Relaxed structures from a DFT study of SiMe3(NMe2) adsorbed on amorphous Al2O3 with 7.2 OH per nm²

They can include metastable forms and reference structures, such as a clean host or a free molecule. Learned potentials proposed many of the starting structures, and made any amorphous part.

A slab (Al36C5H29NO61Si), relaxed in r2SCAN+rVV10 with the first 52 atoms held:
133
Lattice="10.3634 0 0 -0.0736 10.699 0 0 0 33" pbc="T T F"
H 0.559 4.656 5
H 9.607 0.713 5.199
H 5.632 10.403 5.731
O 0.467 5.129 5.829
O 9.748 10.666 5.761
H 9.216 6.821 6.071
O 5.081 10.394 6.52
H 5.85 3.325 6.611
H 1.074 0.032 6.696
O 8.667 6.339 6.703
O 9.895 2.857 6.856
O 7.309 9.059 6.923
O 7.394 1.112 7.008
O 5.21 2.731 7.013
O 2.407 3.369 7.13
Al 9.449 4.684 7.081
Al 1.776 5.05 7.104
O 2.843 6.349 7.106
Al 8.641 10.293 7.097
O 1.708 0.529 7.281
Al 1.059 2.227 7.485
Al 5.694 1.061 7.626
O 7.882 4.029 7.639
O 9.609 8.793 7.656
Al 5.698 9.097 7.78
Al 8.473 2.212 7.85
Al 8.071 7.673 7.858
O 3.776 9.044 8.201
Al 3.864 3.176 8.336
O 0.419 4.942 8.326
O 9.387 0.712 8.424
Al 3.141 7.388 8.432
O 4.031 1.361 8.509
O 6.329 7.542 8.528
Al 2.936 10.63 8.5
O 5.972 10.427 8.972
Al 6.879 4.149 9.114
O 0.801 2.328 9.245
O 5.134 4.168 9.174
Al 10.305 8.272 9.16
O 1.593 7.613 9.329
O 9.011 7.104 9.36
O 7.605 2.534 9.503
O 2.728 4.054 9.619
Al 0.226 0.58 9.739
O 4.096 6.629 9.674
Al 0.954 4.024 9.782
O 1.936 10.629 9.955
O 7.274 5.504 10.122
Al 5.875 6.843 10.183
O 9.971 9.604 10.252
Al 4.009 4.947 10.604
Al 5.912 10.124 10.647
Al 8.89 5.941 10.713
O 10.036 4.536 10.947
Al 8.042 1.829 11.084
Al 1.982 7.263 11.08
O 9.762 1.338 11.197
O 6.375 8.436 11.199
O 4.402 10.531 11.499
O 6.899 0.58 11.581
O 2.466 5.641 11.563
O 5.233 5.972 11.622
O 0.259 7.425 11.652
Al 2.564 10.39 11.683
O 4.537 3.553 11.756
Al 10.1 9.123 11.902
O 2.741 8.526 12.056
O 7.71 3.143 12.211
O 2.319 1.439 12.322
O 8.596 5.963 12.511
O 0.897 10.227 12.519
Al 0.429 1.217 12.681
Al 3.51 2.598 12.836
Al 6.045 3.348 12.758
Al 9.527 4.369 12.816
Al 7.051 8.422 12.884
Al 5.345 0.221 13.044
O 8.797 8.672 12.976
Al 2.231 5.341 13.302
Al 5.124 6.124 13.323
O 0.242 2.923 13.356
Al 9.915 6.996 13.427
O 5.103 1.912 13.506
O 0.511 5.481 13.534
H 1.164 3.277 13.653
O 2.625 3.735 13.803
O 6.6 9.939 13.766
O 9.436 0.893 13.857
O 5.999 4.684 13.92
O 3.467 6.553 13.866
O 6.45 7.129 13.901
Al 2.826 8.32 13.925
O 3.861 9.999 13.901
O 0.953 8.033 14.146
O 8.613 4.128 14.439
Al 8.101 10.572 14.51
Al 7.525 5.596 14.552
Al 9.165 2.461 14.817
H 0.688 8.543 14.921
H 3.835 10.107 14.867
O 8.884 6.799 14.955
O 7.633 1.449 15.29
H 8.684 7.675 15.347
H 6.77 1.721 15.597
O 3.024 8.607 15.68
O 8.687 9.439 15.703
H 5.954 3.601 15.917
H 4.782 5.682 16.001
O 10.071 2.359 16.288
H 0.57 2.77 16.338
H 2.725 7.927 16.283
H 5.632 7.194 16.358
N 6.817 5.423 16.539
H 9.08 9.831 16.486
C 5.52 6.153 16.652
C 6.521 3.98 16.769
H 10.133 5.976 16.819
H 7.452 3.424 16.883
H 7.632 8.354 17.265
H 9.706 4.36 17.381
C 9.66 5.424 17.629
H 5.921 3.851 17.673
H 5.135 6.104 17.676
Si 7.91 5.952 17.924
C 7.664 7.776 18.187
H 10.223 5.577 18.554
H 6.74 7.96 18.739
H 8.489 8.162 18.792
H 7.55 4.034 19.504
C 7.315 5.099 19.484
H 6.246 5.219 19.67
H 7.838 5.564 20.325

A slab (Al36C5H29NO61Si), relaxed in r2SCAN+rVV10 with the first 52 atoms held:
133
Lattice="10.3634 0 0 -0.0736 10.699 0 0 0 33" pbc="T T F"
H 0.559 4.656 5
H 9.607 0.713 5.199
H 5.632 10.403 5.731
O 0.467 5.129 5.829
O 9.748 10.666 5.761
H 9.216 6.821 6.071
O 5.081 10.394 6.52
H 5.85 3.325 6.611
H 1.074 0.032 6.696
O 8.667 6.339 6.703
O 9.895 2.857 6.856
O 7.309 9.059 6.923
O 7.394 1.112 7.008
O 5.21 2.731 7.013
O 2.407 3.369 7.13
Al 9.449 4.684 7.081
Al 1.776 5.05 7.104
O 2.843 6.349 7.106
Al 8.641 10.293 7.097
O 1.708 0.529 7.281
Al 1.059 2.227 7.485
Al 5.694 1.061 7.626
O 7.882 4.029 7.639
O 9.609 8.793 7.656
Al 5.698 9.097 7.78
Al 8.473 2.212 7.85
Al 8.071 7.673 7.858
O 3.776 9.044 8.201
Al 3.864 3.176 8.336
O 0.419 4.942 8.326
O 9.387 0.712 8.424
Al 3.141 7.388 8.432
O 4.031 1.361 8.509
O 6.329 7.542 8.528
Al 2.936 10.63 8.5
O 5.972 10.427 8.972
Al 6.879 4.149 9.114
O 0.801 2.328 9.245
O 5.134 4.168 9.174
Al 10.305 8.272 9.16
O 1.593 7.613 9.329
O 9.011 7.104 9.36
O 7.605 2.534 9.503
O 2.728 4.054 9.619
Al 0.226 0.58 9.739
O 4.096 6.629 9.674
Al 0.954 4.024 9.782
O 1.936 10.629 9.955
O 7.274 5.504 10.122
Al 5.875 6.843 10.183
O 9.971 9.604 10.252
Al 4.009 4.947 10.604
Al 5.909 10.124 10.648
Al 8.891 5.939 10.705
O 10.031 4.53 10.942
Al 8.036 1.831 11.088
Al 1.984 7.265 11.074
O 9.756 1.335 11.205
O 6.372 8.437 11.2
O 4.403 10.537 11.502
O 6.894 0.58 11.587
O 2.467 5.644 11.559
O 5.237 5.971 11.626
O 0.261 7.425 11.641
Al 2.566 10.398 11.678
O 4.54 3.562 11.772
Al 10.105 9.124 11.902
O 2.742 8.533 12.042
O 7.702 3.144 12.218
O 2.318 1.444 12.326
O 8.592 5.966 12.495
O 0.902 10.229 12.516
Al 0.427 1.214 12.69
Al 3.508 2.601 12.844
Al 6.043 3.351 12.79
Al 9.515 4.368 12.809
Al 7.054 8.419 12.882
Al 5.359 0.224 13.044
O 8.798 8.673 12.967
Al 2.225 5.345 13.296
Al 5.124 6.118 13.328
O 0.231 2.921 13.359
Al 9.912 6.991 13.405
O 5.096 1.91 13.514
O 0.504 5.473 13.52
H 1.15 3.279 13.657
O 2.62 3.743 13.806
O 6.61 9.932 13.773
O 9.456 0.88 13.894
O 3.467 6.565 13.858
O 6.449 7.124 13.904
Al 2.815 8.33 13.903
O 3.881 9.983 13.902
O 5.987 4.685 13.967
O 0.949 8.024 14.108
O 8.608 4.137 14.429
Al 8.107 10.559 14.536
Al 7.524 5.604 14.57
Al 9.163 2.469 14.818
O 8.894 6.807 14.929
H 0.736 8.448 14.948
H 3.851 10.084 14.868
O 7.622 1.456 15.26
H 8.697 7.675 15.337
H 6.795 1.702 15.672
O 2.928 8.633 15.666
O 8.652 9.431 15.758
H 5.717 8.355 15.883
H 3.878 5.62 15.954
H 5.972 3.658 16.172
H 2.757 7.891 16.244
O 10.027 2.431 16.315
H 0.455 2.959 16.417
H 9.183 9.82 16.457
N 7.071 5.412 16.637
H 7.638 3.386 16.78
C 6.732 3.979 16.883
H 9.165 5.157 16.872
C 5.895 8.192 16.944
C 4.108 5.643 17.018
H 6.875 8.604 17.187
H 4.027 4.627 17.408
C 8.346 5.659 17.386
Si 5.753 6.415 17.428
H 8.559 6.725 17.432
H 3.331 6.234 17.514
H 5.135 8.753 17.495
H 6.362 3.832 17.903
H 8.263 5.262 18.4
C 5.973 6.296 19.285
H 6.851 6.837 19.638
H 6.027 5.275 19.666
H 5.098 6.763 19.746

A slab (Al36C5H29NO61Si), relaxed in r2SCAN+rVV10 with the first 52 atoms held:
133
Lattice="10.3634 0 0 -0.0736 10.699 0 0 0 33" pbc="T T F"
H 0.559 4.656 5
H 9.607 0.713 5.199
H 5.632 10.403 5.731
O 0.467 5.129 5.829
O 9.748 10.666 5.761
H 9.216 6.821 6.071
O 5.081 10.394 6.52
H 5.85 3.325 6.611
H 1.074 0.032 6.696
O 8.667 6.339 6.703
O 9.895 2.857 6.856
O 7.309 9.059 6.923
O 7.394 1.112 7.008
O 5.21 2.731 7.013
O 2.407 3.369 7.13
Al 9.449 4.684 7.081
Al 1.776 5.05 7.104
O 2.843 6.349 7.106
Al 8.641 10.293 7.097
O 1.708 0.529 7.281
Al 1.059 2.227 7.485
Al 5.694 1.061 7.626
O 7.882 4.029 7.639
O 9.609 8.793 7.656
Al 5.698 9.097 7.78
Al 8.473 2.212 7.85
Al 8.071 7.673 7.858
O 3.776 9.044 8.201
Al 3.864 3.176 8.336
O 0.419 4.942 8.326
O 9.387 0.712 8.424
Al 3.141 7.388 8.432
O 4.031 1.361 8.509
O 6.329 7.542 8.528
Al 2.936 10.63 8.5
O 5.972 10.427 8.972
Al 6.879 4.149 9.114
O 0.801 2.328 9.245
O 5.134 4.168 9.174
Al 10.305 8.272 9.16
O 1.593 7.613 9.329
O 9.011 7.104 9.36
O 7.605 2.534 9.503
O 2.728 4.054 9.619
Al 0.226 0.58 9.739
O 4.096 6.629 9.674
Al 0.954 4.024 9.782
O 1.936 10.629 9.955
O 7.274 5.504 10.122
Al 5.875 6.843 10.183
O 9.971 9.604 10.252
Al 4.009 4.947 10.604
Al 5.885 10.119 10.641
Al 8.894 5.933 10.7
O 10.055 4.547 10.952
Al 8.014 1.816 11.088
Al 1.988 7.267 11.083
O 9.741 1.328 11.209
O 6.372 8.449 11.194
O 4.387 10.53 11.502
O 6.884 0.553 11.578
O 2.479 5.651 11.572
O 5.232 5.974 11.622
O 0.265 7.415 11.656
Al 2.551 10.399 11.687
O 4.515 3.568 11.761
Al 10.097 9.119 11.898
O 2.728 8.536 12.066
O 7.63 3.126 12.176
O 2.312 1.425 12.327
O 8.611 5.92 12.512
O 0.876 10.227 12.534
Al 0.392 1.207 12.713
Al 3.494 2.592 12.825
Al 6.011 3.337 12.777
Al 9.672 4.353 12.811
Al 7.065 8.508 12.876
Al 5.355 0.234 13.038
O 8.815 8.604 12.956
O 0.317 2.92 13.319
Al 2.268 5.356 13.314
Al 5.123 6.148 13.326
O 5.073 1.912 13.486
O 0.547 5.51 13.538
Al 9.95 7.032 13.455
H 1.244 3.249 13.646
O 2.65 3.748 13.809
O 6.487 7.146 13.808
O 6.625 9.993 13.79
O 9.399 0.93 13.923
O 6.037 4.718 13.915
O 3.486 6.578 13.886
Al 2.835 8.343 13.937
O 3.898 9.976 13.915
Al 7.636 5.623 14.089
O 0.966 8.047 14.166
O 8.646 4.127 14.34
Al 8.036 10.676 14.672
Al 9.107 2.495 14.894
O 8.848 6.729 14.944
H 3.907 10.074 14.882
H 0.775 8.447 15.023
H 8.567 7.579 15.343
O 7.606 1.542 15.411
H 4.009 1.672 15.599
O 2.969 8.625 15.702
O 8.512 9.406 15.771
H 7.011 1.742 16.217
O 10.096 2.527 16.309
H 2.896 7.862 16.275
H 0.379 3.225 16.406
H 5.285 3.731 16.48
H 2.787 0.828 16.572
C 3.563 1.599 16.594
H 8.926 9.659 16.597
H 3.069 2.553 16.793
H 5.871 9.928 16.757
H 6.95 4.096 16.95
C 6.015 3.629 17.282
N 6.261 2.215 17.573
H 4.474 9.455 17.703
C 5.346 10.113 17.699
Si 4.85 1.181 17.869
H 8.285 2.463 18.114
H 5.663 4.183 18.164
C 7.357 2.071 18.541
H 6.008 9.804 18.51
H 7.515 1.015 18.77
H 7.145 2.599 19.48
C 4.182 1.48 19.59
H 3.9 2.526 19.733
H 3.288 0.876 19.76
H 4.908 1.218 20.363

A slab (Al36C5H29NO61Si), relaxed in r2SCAN+rVV10 with the first 52 atoms held:
133
Lattice="10.3634 0 0 -0.0736 10.699 0 0 0 33" pbc="T T F"
H 0.559 4.656 5
H 9.607 0.713 5.199
H 5.632 10.403 5.731
O 0.467 5.129 5.829
O 9.748 10.666 5.761
H 9.216 6.821 6.071
O 5.081 10.394 6.52
H 5.85 3.325 6.611
H 1.074 0.032 6.696
O 8.667 6.339 6.703
O 9.895 2.857 6.856
O 7.309 9.059 6.923
O 7.394 1.112 7.008
O 5.21 2.731 7.013
O 2.407 3.369 7.13
Al 9.449 4.684 7.081
Al 1.776 5.05 7.104
O 2.843 6.349 7.106
Al 8.641 10.293 7.097
O 1.708 0.529 7.281
Al 1.059 2.227 7.485
Al 5.694 1.061 7.626
O 7.882 4.029 7.639
O 9.609 8.793 7.656
Al 5.698 9.097 7.78
Al 8.473 2.212 7.85
Al 8.071 7.673 7.858
O 3.776 9.044 8.201
Al 3.864 3.176 8.336
O 0.419 4.942 8.326
O 9.387 0.712 8.424
Al 3.141 7.388 8.432
O 4.031 1.361 8.509
O 6.329 7.542 8.528
Al 2.936 10.63 8.5
O 5.972 10.427 8.972
Al 6.879 4.149 9.114
O 0.801 2.328 9.245
O 5.134 4.168 9.174
Al 10.305 8.272 9.16
O 1.593 7.613 9.329
O 9.011 7.104 9.36
O 7.605 2.534 9.503
O 2.728 4.054 9.619
Al 0.226 0.58 9.739
O 4.096 6.629 9.674
Al 0.954 4.024 9.782
O 1.936 10.629 9.955
O 7.274 5.504 10.122
Al 5.875 6.843 10.183
O 9.971 9.604 10.252
Al 4.009 4.947 10.604
Al 5.909 10.123 10.647
Al 8.891 5.938 10.706
O 10.029 4.528 10.94
Al 8.037 1.831 11.087
Al 1.986 7.264 11.074
O 9.755 1.331 11.207
O 6.372 8.439 11.208
O 4.402 10.539 11.493
O 6.891 0.583 11.585
O 2.467 5.642 11.558
O 5.239 5.969 11.626
O 0.264 7.421 11.643
Al 2.566 10.397 11.68
O 4.537 3.562 11.762
Al 10.102 9.119 11.902
O 2.744 8.532 12.043
O 7.706 3.149 12.213
O 2.313 1.442 12.325
O 8.59 5.96 12.495
O 0.899 10.223 12.519
Al 0.422 1.207 12.694
Al 3.505 2.601 12.835
Al 6.042 3.357 12.773
Al 9.503 4.362 12.807
Al 7.056 8.427 12.895
Al 5.36 0.228 13.035
O 8.803 8.649 12.97
Al 2.223 5.341 13.294
Al 5.124 6.122 13.326
O 0.226 2.92 13.355
Al 9.913 6.983 13.406
O 5.1 1.915 13.497
O 0.502 5.465 13.519
H 1.141 3.277 13.653
O 2.625 3.741 13.806
O 6.615 9.95 13.776
O 9.453 0.879 13.901
O 3.466 6.564 13.851
O 6.447 7.127 13.912
Al 2.824 8.333 13.904
O 3.877 9.998 13.888
O 5.979 4.681 13.962
O 0.959 8.015 14.122
O 8.599 4.133 14.439
Al 7.508 5.594 14.574
Al 8.09 10.591 14.566
Al 9.185 2.477 14.834
O 8.902 6.787 14.943
H 3.852 10.1 14.854
H 0.738 8.448 14.955
O 7.655 1.487 15.309
H 8.695 7.671 15.312
H 6.834 1.767 15.716
H 5.3 2.872 15.694
O 2.983 8.638 15.661
O 8.597 9.431 15.771
H 3.845 5.964 15.947
O 10.119 2.431 16.289
H 2.762 7.928 16.262
H 0.515 3.009 16.366
H 6.112 7.532 16.417
H 9.118 9.792 16.491
N 6.976 5.589 16.637
C 5.326 2.976 16.779
H 9.082 5.462 16.871
C 3.983 5.718 16.999
H 7.781 7.53 16.991
C 6.825 7.019 17.06
H 6.088 2.34 17.237
H 4.362 2.619 17.154
H 8.24 3.954 17.211
Si 5.516 4.735 17.345
C 8.188 5.037 17.326
H 3.123 5.12 17.315
H 3.978 6.646 17.574
H 6.491 7.087 18.1
H 8.169 5.287 18.389
C 5.732 4.647 19.204
H 6.52 3.955 19.504
H 4.793 4.266 19.617
H 5.923 5.608 19.684
